Relaxed surfaces of Ta3C2 (P-3m1)

Miller indices refer to the conventional cell with roughly a = 3.1 Å, c = 30.2 Å. A slab's termination, or an adsorbate's site, needn't be the most stable one. Unless it was free, the lattice is the bulk crystal's, which may come from another functional.

A (01-16) slab (40 C and 60 Ta atoms), relaxed in r2SCAN with the first 34 atoms held:
100
Lattice="3.1261 0 0 0 34.2534 0 0 0 26.42" pbc="T T F"
C 1.563 25.003 11.209
Ta 0 26.601 11.373
Ta 1.563 32.259 11.4
C 1.563 28.161 11.558
C 0 33.749 11.623
Ta 1.563 1.034 11.82
Ta 0 29.653 11.779
Ta 1.563 4.102 12.217
Ta 0 9.735 12.257
C 0 5.64 12.413
C 1.563 11.227 12.479
Ta 1.563 7.13 12.636
Ta 0 12.787 12.664
C 1.563 14.386 12.828
Ta 0 15.986 12.99
Ta 1.563 21.639 13.021
C 1.563 17.546 13.175
C 0 23.126 13.245
Ta 0 19.033 13.399
Ta 1.563 24.686 13.43
C 0 26.287 13.592
Ta 1.563 27.885 13.756
Ta 0 33.543 13.784
C 0 29.445 13.941
C 1.563 0.779 14.007
Ta 0 2.317 14.203
Ta 1.563 30.937 14.163
Ta 0 5.386 14.6
Ta 1.563 11.019 14.641
C 1.563 6.924 14.797
C 0 12.511 14.862
Ta 0 8.413 15.02
Ta 1.563 14.071 15.047
C 0 15.669 15.211
Ta 0 7.233 7.64
C 1.563 8.67 7.64
C 0 3.132 7.662
Ta 1.563 1.646 7.962
Ta 1.563 4.599 7.969
Ta 0 10.264 8.003
C 1.563 11.814 7.989
C 1.563 14.958 8.298
Ta 0 13.349 8.351
Ta 1.563 19.072 8.408
C 0 20.515 8.406
Ta 0 16.398 8.655
Ta 1.563 22.12 8.767
C 0 23.677 8.76
Ta 1.563 25.217 9.121
C 0 26.823 9.058
C 1.563 32.353 9.132
Ta 0 30.884 9.163
Ta 1.563 28.257 9.419
Ta 0 33.859 9.419
Ta 1.563 8.465 9.921
Ta 0 2.873 9.984
C 1.563 4.453 10.072
C 0 9.968 10.085
Ta 0 5.931 10.272
Ta 1.563 11.512 10.302
C 0 13.097 10.425
Ta 1.563 14.706 10.628
Ta 0 20.342 10.692
C 0 16.262 10.792
C 1.563 21.846 10.848
Ta 1.563 17.759 10.994
Ta 0 23.394 11.063
Ta 1.563 17.279 15.357
Ta 0 22.914 15.426
C 0 18.826 15.572
C 1.563 24.41 15.628
Ta 1.563 20.33 15.728
Ta 0 25.967 15.792
C 1.563 27.575 15.995
Ta 1.563 0.488 16.148
Ta 0 29.16 16.118
C 0 1.966 16.348
C 1.563 30.704 16.335
Ta 1.563 3.546 16.436
Ta 0 32.208 16.499
Ta 1.563 6.813 17.001
Ta 0 12.416 17.001
C 0 8.319 17.288
Ta 1.563 9.789 17.257
Ta 0 15.455 17.299
C 1.563 13.849 17.362
C 1.563 16.995 17.66
Ta 0 18.553 17.653
Ta 1.563 24.274 17.765
C 1.563 20.157 18.014
Ta 0 21.6 18.012
C 0 25.715 18.122
Ta 1.563 27.324 18.069
C 0 28.859 18.431
Ta 1.563 30.408 18.417
Ta 0 1.82 18.451
Ta 0 4.773 18.458
C 1.563 3.287 18.758
C 0 32.002 18.78
Ta 1.563 33.44 18.78

A (01-18) slab (40 C and 60 Ta atoms), relaxed in r2SCAN:
100
Lattice="3.1261 0 0 0 37.1283 0 0 0 25.9486" pbc="T T F"
C 1.563 22.838 7.348
Ta 0 24.309 7.529
Ta 0 21.365 7.603
C 0 17.302 8.008
C 0 14.152 8.121
C 0 10.989 8.182
Ta 1.563 18.76 8.183
Ta 1.563 12.62 8.335
Ta 1.563 15.717 8.279
Ta 1.563 9.564 8.365
C 1.563 5.499 8.797
C 1.563 2.351 8.914
Ta 0 6.97 8.963
C 1.563 36.318 8.991
Ta 0 0.817 9.135
Ta 0 3.914 9.065
Ta 0 34.893 9.192
C 0 24.509 9.629
Ta 1.563 26.019 9.647
Ta 1.563 22.975 9.652
C 0 30.813 9.761
Ta 1.563 32.32 9.88
Ta 1.563 29.365 10.166
C 1.563 18.924 10.321
Ta 0 20.437 10.314
C 1.563 12.618 10.444
C 1.563 15.757 10.366
Ta 0 17.367 10.352
Ta 0 11.121 10.476
Ta 0 14.166 10.453
Ta 1.563 5.564 11.139
C 0 7.119 11.107
Ta 1.563 8.618 11.1
C 0 0.819 11.24
Ta 1.563 2.373 11.249
C 0 3.952 11.154
Ta 1.563 36.44 11.274
Ta 0 24.491 11.785
C 1.563 25.989 11.807
Ta 0 27.546 11.809
C 1.563 32.487 11.974
Ta 0 33.997 11.984
Ta 0 30.91 12.105
Ta 1.563 18.938 12.543
C 0 20.514 12.493
Ta 1.563 22.008 12.523
Ta 1.563 12.719 12.639
Ta 1.563 15.781 12.613
C 0 17.363 12.58
C 0 14.207 12.664
Ta 0 7.134 13.336
C 1.563 8.709 13.285
Ta 0 10.196 13.31
Ta 0 0.907 13.426
Ta 0 3.978 13.405
C 1.563 5.552 13.368
C 1.563 2.402 13.455
Ta 1.563 29.134 13.844
Ta 1.563 26.047 13.965
C 0 27.557 13.975
Ta 1.563 32.497 14.14
C 0 34.055 14.142
Ta 1.563 35.552 14.164
Ta 0 20.543 14.7
C 1.563 22.096 14.709
Ta 0 23.604 14.675
Ta 0 14.297 14.849
C 1.563 15.797 14.842
Ta 0 17.352 14.81
C 1.563 18.963 14.795
Ta 1.563 8.75 15.495
C 0 10.297 15.505
Ta 1.563 11.794 15.473
Ta 1.563 2.478 15.635
C 0 3.992 15.628
Ta 1.563 5.548 15.596
C 0 7.159 15.583
Ta 0 30.679 15.783
Ta 0 27.723 16.068
C 1.563 29.231 16.187
Ta 0 34.025 16.302
C 1.563 35.535 16.319
Ta 0 37.069 16.297
Ta 1.563 22.099 16.813
Ta 1.563 25.151 16.756
Ta 1.563 19.001 16.883
Ta 1.563 15.946 16.986
C 0 20.565 17.035
C 0 23.726 16.957
C 0 17.416 17.152
Ta 0 10.296 17.613
Ta 0 13.352 17.583
Ta 0 7.199 17.67
Ta 0 4.155 17.766
C 1.563 8.763 17.828
C 1.563 11.926 17.767
C 1.563 5.613 17.941
Ta 1.563 1.55 18.346
Ta 1.563 35.735 18.42
C 0 0.077 18.601

A (01-18) slab (40 C and 60 Ta atoms), relaxed in r2SCAN:
100
Lattice="3.1261 0 0 0 37.1283 0 0 0 25.247" pbc="T T F"
C 0 10.199 7.333
C 0 3.847 7.439
C 0 7.025 7.4
Ta 1.563 11.612 7.542
Ta 1.563 2.411 7.603
Ta 1.563 5.478 7.604
Ta 1.563 8.574 7.582
C 1.563 35.401 8.01
C 1.563 29.384 8.205
Ta 0 36.901 8.197
Ta 0 33.941 8.329
Ta 0 30.865 8.399
Ta 0 27.902 8.462
C 0 23.725 8.817
C 0 17.371 8.948
C 0 20.554 8.933
Ta 1.563 25.193 8.989
Ta 1.563 15.93 9.094
Ta 1.563 19.01 9.131
Ta 1.563 22.132 9.085
C 1.563 11.806 9.621
Ta 0 13.351 9.589
Ta 0 3.935 9.722
C 1.563 5.452 9.707
Ta 0 7.013 9.738
C 1.563 8.607 9.664
Ta 0 10.234 9.661
Ta 1.563 1.408 10.337
C 0 37.023 10.323
Ta 1.563 35.457 10.38
Ta 1.563 29.441 10.548
Ta 1.563 32.481 10.538
C 0 30.936 10.552
C 1.563 25.342 11.121
Ta 0 26.867 11.131
Ta 0 17.477 11.249
C 1.563 18.983 11.237
C 1.563 22.147 11.168
Ta 0 23.774 11.161
Ta 0 20.541 11.257
Ta 1.563 11.825 11.822
C 0 13.408 11.761
Ta 1.563 14.918 11.82
Ta 1.563 5.533 11.898
C 0 7.032 11.939
Ta 1.563 8.623 11.905
C 0 10.224 11.87
C 1.563 1.457 12.508
Ta 0 2.955 12.53
Ta 0 37.03 12.523
Ta 0 31.015 12.717
C 1.563 32.513 12.739
Ta 0 34.068 12.724
Ta 1.563 25.347 13.341
C 0 26.938 13.308
Ta 1.563 28.437 13.349
Ta 1.563 19.052 13.427
Ta 1.563 22.145 13.425
C 0 23.746 13.377
C 0 20.562 13.486
Ta 0 13.428 13.99
C 1.563 14.987 14.01
Ta 0 16.493 13.998
Ta 0 7.103 14.116
C 1.563 8.628 14.126
Ta 0 10.195 14.086
C 1.563 11.822 14.078
Ta 1.563 1.489 14.709
C 0 3.033 14.695
Ta 1.563 4.529 14.699
Ta 1.563 32.562 14.91
C 0 34.075 14.924
Ta 1.563 35.641 14.867
Ta 0 26.957 15.509
C 1.563 28.518 15.54
Ta 0 30.035 15.525
C 1.563 22.164 15.626
Ta 0 23.735 15.586
C 1.563 25.363 15.583
Ta 0 20.619 15.658
Ta 1.563 14.96 16.116
Ta 1.563 11.838 16.162
Ta 1.563 18.04 16.153
Ta 1.563 8.777 16.258
C 0 13.416 16.314
C 0 16.599 16.299
C 0 10.245 16.429
Ta 0 3.105 16.848
Ta 0 6.068 16.785
Ta 0 0.028 16.918
C 1.563 4.586 17.042
Ta 0 34.197 17.05
C 1.563 35.697 17.237
Ta 1.563 28.492 17.643
Ta 1.563 31.559 17.644
Ta 1.563 22.358 17.705
Ta 1.563 25.396 17.665
C 0 26.945 17.847
C 0 30.123 17.808
C 0 23.771 17.914

A (01-19) slab (40 C and 60 Ta atoms), relaxed in r2SCAN:
100
Lattice="3.1261 0 0 -1.563 38.7699 0 0 0 25.3611" pbc="T T F"
C 1.563 18.21 7.466
Ta 0 19.633 7.604
C 1.563 15.047 7.703
Ta 0 16.602 7.801
C 1.563 11.882 7.92
Ta 0 13.517 7.994
Ta 0 10.463 8.171
C 1.563 31.595 8.445
Ta 0 33.059 8.541
C 1.563 25.406 8.577
Ta 0 26.893 8.716
C 0 6.414 8.806
Ta 0 23.924 8.85
Ta 1.563 7.894 8.893
Ta 0 30.166 8.916
C 0 3.276 9.077
Ta 1.563 4.849 9.15
C 0 0.119 9.289
Ta 1.563 1.755 9.372
Ta 1.563 21.434 9.559
Ta 0 37.468 9.557
C 0 19.91 9.673
Ta 1.563 18.356 9.789
C 0 16.745 9.88
Ta 1.563 15.165 10.036
C 0 13.617 10.101
Ta 1.563 12.12 10.201
Ta 1.563 34.997 10.338
C 0 33.452 10.551
Ta 1.563 28.544 10.748
C 0 27.005 10.848
Ta 1.563 31.876 10.793
Ta 0 9.65 10.944
Ta 1.563 25.525 10.888
C 1.563 8.149 11.021
Ta 0 6.598 11.143
C 1.563 4.988 11.232
Ta 0 3.412 11.407
C 1.563 1.869 11.482
Ta 0 0.374 11.577
C 1.563 21.604 11.73
Ta 0 23.108 11.698
Ta 0 20.042 11.87
C 1.563 18.467 12
Ta 0 16.882 12.116
C 1.563 15.309 12.241
Ta 0 13.824 12.288
Ta 0 36.74 12.388
C 1.563 35.231 12.453
Ta 0 30.256 12.691
Ta 0 33.673 12.67
C 1.563 28.698 12.908
Ta 0 27.189 12.973
C 0 9.85 13.12
Ta 1.563 11.335 13.073
Ta 1.563 8.277 13.245
C 0 6.692 13.361
Ta 1.563 5.117 13.491
C 0 3.555 13.631
Ta 1.563 2.051 13.663
Ta 1.563 24.785 13.784
C 0 23.29 13.879
Ta 1.563 21.747 13.954
C 0 20.17 14.129
Ta 1.563 18.561 14.219
C 0 17.01 14.34
Ta 1.563 15.509 14.417
C 0 36.924 14.513
Ta 1.563 38.404 14.473
Ta 1.563 32.052 14.568
Ta 1.563 35.385 14.613
C 0 30.476 14.81
Ta 1.563 28.931 15.024
Ta 0 13.039 15.16
Ta 0 9.994 15.325
C 1.563 11.542 15.26
C 1.563 8.414 15.481
Ta 0 6.802 15.572
C 1.563 5.249 15.688
Ta 0 3.725 15.802
Ta 0 26.46 15.804
Ta 0 23.404 15.989
C 1.563 25.04 16.072
Ta 0 20.31 16.212
C 1.563 21.883 16.284
Ta 0 33.762 16.445
Ta 1.563 1.235 16.511
Ta 0 17.265 16.468
C 1.563 18.745 16.555
Ta 0 37.036 16.645
Ta 0 30.87 16.82
C 1.563 38.523 16.785
C 1.563 32.333 16.916
Ta 1.563 14.696 17.19
Ta 1.563 11.642 17.367
C 0 13.277 17.441
Ta 1.563 8.557 17.56
C 0 10.112 17.658
Ta 1.563 5.526 17.757
C 0 6.949 17.895

A (01-19) slab (40 C and 60 Ta atoms), relaxed in r2SCAN:
100
Lattice="3.1261 0 0 -1.563 38.7699 0 0 0 25.2538" pbc="T T F"
C 1.563 21.915 7.395
Ta 0 23.393 7.492
Ta 0 20.457 7.73
C 0 3.032 7.794
Ta 1.563 4.452 7.926
Ta 1.563 1.425 8.143
C 1.563 38.644 8.057
C 1.563 35.488 8.315
C 0 16.42 8.366
Ta 0 37.12 8.371
Ta 1.563 17.887 8.456
Ta 0 34.075 8.595
C 0 13.289 8.67
Ta 1.563 14.86 8.732
C 0 10.141 8.903
Ta 1.563 11.776 8.977
Ta 1.563 8.724 9.146
C 0 30.036 9.382
Ta 1.563 31.548 9.421
Ta 1.563 25.222 9.513
C 0 23.713 9.579
Ta 1.563 22.18 9.687
Ta 0 6.271 9.868
Ta 1.563 28.612 9.862
C 1.563 4.745 9.994
Ta 0 3.19 10.119
C 1.563 1.584 10.224
Ta 0 0.017 10.398
Ta 0 19.685 10.488
C 0 37.236 10.472
C 1.563 18.172 10.579
Ta 1.563 35.731 10.587
Ta 0 16.618 10.707
C 1.563 15.013 10.814
Ta 0 13.431 10.997
C 1.563 11.886 11.084
Ta 0 10.396 11.193
Ta 0 33.334 11.433
C 1.563 31.826 11.503
Ta 0 26.871 11.586
Ta 0 23.818 11.731
C 1.563 25.315 11.669
Ta 0 30.256 11.717
C 0 6.461 12.034
Ta 1.563 7.955 11.992
Ta 1.563 4.897 12.192
C 0 3.318 12.331
Ta 1.563 1.74 12.459
C 0 0.166 12.597
Ta 1.563 21.379 12.605
Ta 0 37.446 12.648
C 0 19.889 12.656
Ta 1.563 18.315 12.795
C 0 16.737 12.923
Ta 1.563 15.157 13.062
C 0 13.593 13.22
Ta 1.563 12.1 13.262
Ta 1.563 28.568 13.537
Ta 1.563 35.007 13.522
C 0 33.509 13.585
Ta 1.563 31.954 13.667
Ta 1.563 25.491 13.821
C 0 26.999 13.75
Ta 0 9.659 14.06
C 1.563 8.168 14.17
Ta 0 6.624 14.256
C 1.563 5.042 14.439
Ta 0 3.437 14.547
C 1.563 1.883 14.675
Ta 0 23.093 14.667
Ta 0 0.37 14.765
C 1.563 21.589 14.782
Ta 0 20.038 14.856
C 1.563 18.47 15.03
Ta 0 16.865 15.135
C 1.563 15.31 15.26
Ta 0 13.784 15.385
Ta 0 30.212 15.391
Ta 0 36.645 15.567
Ta 0 33.603 15.741
C 1.563 35.112 15.675
Ta 0 27.277 15.832
C 1.563 28.789 15.872
Ta 1.563 11.33 16.108
Ta 1.563 8.279 16.277
C 0 9.913 16.351
Ta 1.563 5.195 16.522
C 0 6.765 16.584
Ta 1.563 24.75 16.659
Ta 1.563 2.168 16.798
C 0 3.635 16.887
Ta 1.563 21.705 16.883
C 0 23.336 16.939
Ta 1.563 18.63 17.11
C 0 20.18 17.197
Ta 1.563 15.602 17.327
C 0 17.023 17.46
Ta 1.563 38.367 17.524
Ta 1.563 35.431 17.762
C 0 36.91 17.859

A (01-13) slab (32 C and 48 Ta atoms), relaxed in r2SCAN with the first 36 atoms held:
80
Lattice="3.1261 0 0 -1.563 31.2315 0 0 0 26.8368" pbc="T T F"
Ta 0 9.801 11.158
Ta 0 2.152 11.349
C 1.563 19.028 11.477
Ta 1.563 25.717 11.545
C 1.563 11.319 11.684
Ta 0 28.34 11.773
C 1.563 3.604 11.892
Ta 0 20.504 12.014
Ta 0 12.84 12.209
C 1.563 29.739 12.33
Ta 0 5.003 12.45
C 1.563 22.025 12.539
Ta 1.563 7.627 12.678
C 1.563 14.316 12.746
Ta 0 31.192 12.874
Ta 0 23.543 13.065
C 0 9.028 13.235
Ta 0 15.712 13.304
Ta 1.563 18.335 13.532
C 1.563 25.019 13.602
Ta 1.563 10.505 13.772
Ta 1.563 2.856 13.963
C 0 19.732 14.091
Ta 0 26.421 14.159
C 0 12.023 14.298
Ta 1.563 29.044 14.387
C 0 4.308 14.506
Ta 1.563 21.208 14.628
Ta 1.563 13.544 14.823
C 0 30.443 14.944
Ta 1.563 5.707 15.064
C 0 22.729 15.153
Ta 0 8.331 15.292
C 0 15.02 15.36
Ta 0 0.664 15.488
Ta 1.563 24.247 15.679
Ta 1.563 6.322 7.697
C 0 7.671 7.929
Ta 1.563 16.997 8.56
Ta 1.563 9.106 8.664
C 0 18.359 8.793
C 0 10.624 9.002
Ta 1.563 1.418 9.07
C 0 2.884 9.181
Ta 1.563 27.627 9.414
Ta 1.563 19.804 9.519
C 0 29.017 9.573
Ta 1.563 12.005 9.704
Ta 1.563 4.28 9.797
C 0 21.336 9.868
C 0 13.556 10.039
Ta 0 6.919 10.115
Ta 1.563 30.38 10.226
C 1.563 8.344 10.635
Ta 1.563 14.948 10.59
Ta 1.563 22.739 10.569
C 0 24.296 10.927
Ta 0 17.603 10.972
C 1.563 9.752 15.91
Ta 1.563 16.445 15.865
Ta 0 19.099 16.247
C 0 25.703 16.202
Ta 0 11.308 16.268
Ta 0 3.667 16.611
Ta 1.563 27.128 16.721
C 1.563 20.491 16.798
C 1.563 12.712 16.969
Ta 0 29.767 17.04
Ta 0 22.042 17.133
C 1.563 5.03 17.264
Ta 0 14.244 17.317
Ta 0 6.42 17.423
C 1.563 31.163 17.656
Ta 1.563 1.398 17.766
C 1.563 23.423 17.834
C 1.563 15.689 18.044
Ta 0 24.942 18.172
Ta 0 17.05 18.277
C 1.563 26.377 18.908
Ta 0 27.726 19.14
